Relaxed point defects in VCo4N5 (I-4)

Each is one defect in a periodic cell, named by the atoms that it adds and removes. Nearby atoms may have rearranged, and its site needn't be the most stable one. Unless it was free, the lattice is the bulk crystal's, which may come from another functional.

One N vacancy (Co40N49V10), relaxed in r2SCAN:
99
Lattice="6.83 -6.7122 0 3.4716 3.4127 -10.9177 13.8862 13.6508 -21.8355" pbc="T T T"
Co 18.008 15.035 -30.597
Co 22.109 9.654 -30.545
N 20.745 10.323 -29.49
Co 18.679 13 -28.371
Co 15.98 14.359 -28.371
N 21.395 8.269 -27.261
N 18.649 9.639 -27.33
N 17.33 13.679 -27.302
V 20.711 6.946 -26.176
Co 16.654 12.31 -26.24
N 19.37 7.603 -25.111
N 16.635 8.962 -25.053
N 17.967 11.622 -25.064
N 15.235 13.002 -25.139
Co 18.624 6.245 -23.975
Co 15.922 7.575 -23.975
V 17.321 10.288 -23.979
Co 14.532 11.62 -24.042
N 17.273 6.91 -22.895
N 14.495 8.197 -22.881
N 15.961 10.944 -22.944
N 13.221 12.336 -22.881
Co 16.579 5.537 -21.842
V 13.818 6.86 -21.798
Co 17.967 8.284 -21.842
Co 15.203 9.59 -21.816
Co 12.513 10.943 -21.816
N 12.47 7.53 -20.761
N 17.931 4.864 -20.711
N 15.165 6.196 -20.74
N 16.615 8.957 -20.711
N 13.858 10.266 -20.748
Co 14.462 4.786 -19.732
Co 13.18 8.911 -19.679
V 17.233 3.539 -19.644
Co 15.909 7.58 -19.628
N 15.873 4.182 -18.599
N 13.167 5.503 -18.574
N 10.386 6.854 -18.599
N 11.756 9.598 -18.59
N 14.491 8.195 -18.525
Co 15.135 2.842 -17.462
Co 12.468 4.154 -17.461
Co 16.605 5.549 -17.501
V 13.816 6.853 -17.464
Co 11.046 8.213 -17.515
N 13.802 3.498 -16.368
N 11.048 4.782 -16.35
N 8.304 6.192 -16.418
N 12.469 7.516 -16.418
N 9.725 8.926 -16.351
Co 13.124 2.137 -15.304
V 10.364 3.462 -15.259
Co 14.479 4.859 -15.304
Co 11.75 6.163 -15.258
Co 9.024 7.545 -15.259
N 11.705 2.805 -14.193
N 9.01 4.119 -14.221
N 10.387 6.854 -14.205
N 14.44 1.446 -14.135
N 6.277 5.498 -14.147
V 13.753 0.119 -13.061
Co 10.979 1.426 -13.112
Co 8.28 2.76 -13.063
Co 5.55 4.123 -13.063
Co 9.712 5.5 -13.124
N 12.381 0.755 -11.995
N 6.915 3.441 -12.01
N 8.283 6.176 -12.026
N 10.981 -1.931 -11.926
N 9.679 2.101 -11.927
V 10.313 -3.278 -10.88
Co 6.252 2.082 -10.936
Co 7.578 4.799 -10.936
Co 11.613 -0.504 -10.818
Co 9.048 0.674 -10.818
N 8.966 -2.613 -9.822
N 7.591 1.369 -9.801
N 4.831 2.764 -9.843
N 6.239 5.513 -9.801
Co 9.67 -1.203 -8.815
V 6.899 0.043 -8.726
Co 8.282 2.746 -8.723
Co 5.548 4.136 -8.723
N 10.964 -1.92 -7.656
N 8.259 -0.599 -7.682
N 5.546 0.697 -7.673
N 2.81 2.1 -7.608
Co 7.527 -1.966 -6.583
Co 6.255 2.082 -6.597
V 10.316 -3.27 -6.546
N 8.954 -2.644 -5.495
N 6.208 -1.273 -5.426
Co 4.12 1.397 -4.405
Co 8.224 -4 -4.346
Co 5.493 -2.655 -4.346
N 6.859 -3.328 -3.293
Co 6.209 -4.669 -2.194
N 4.807 -3.998 -1.078
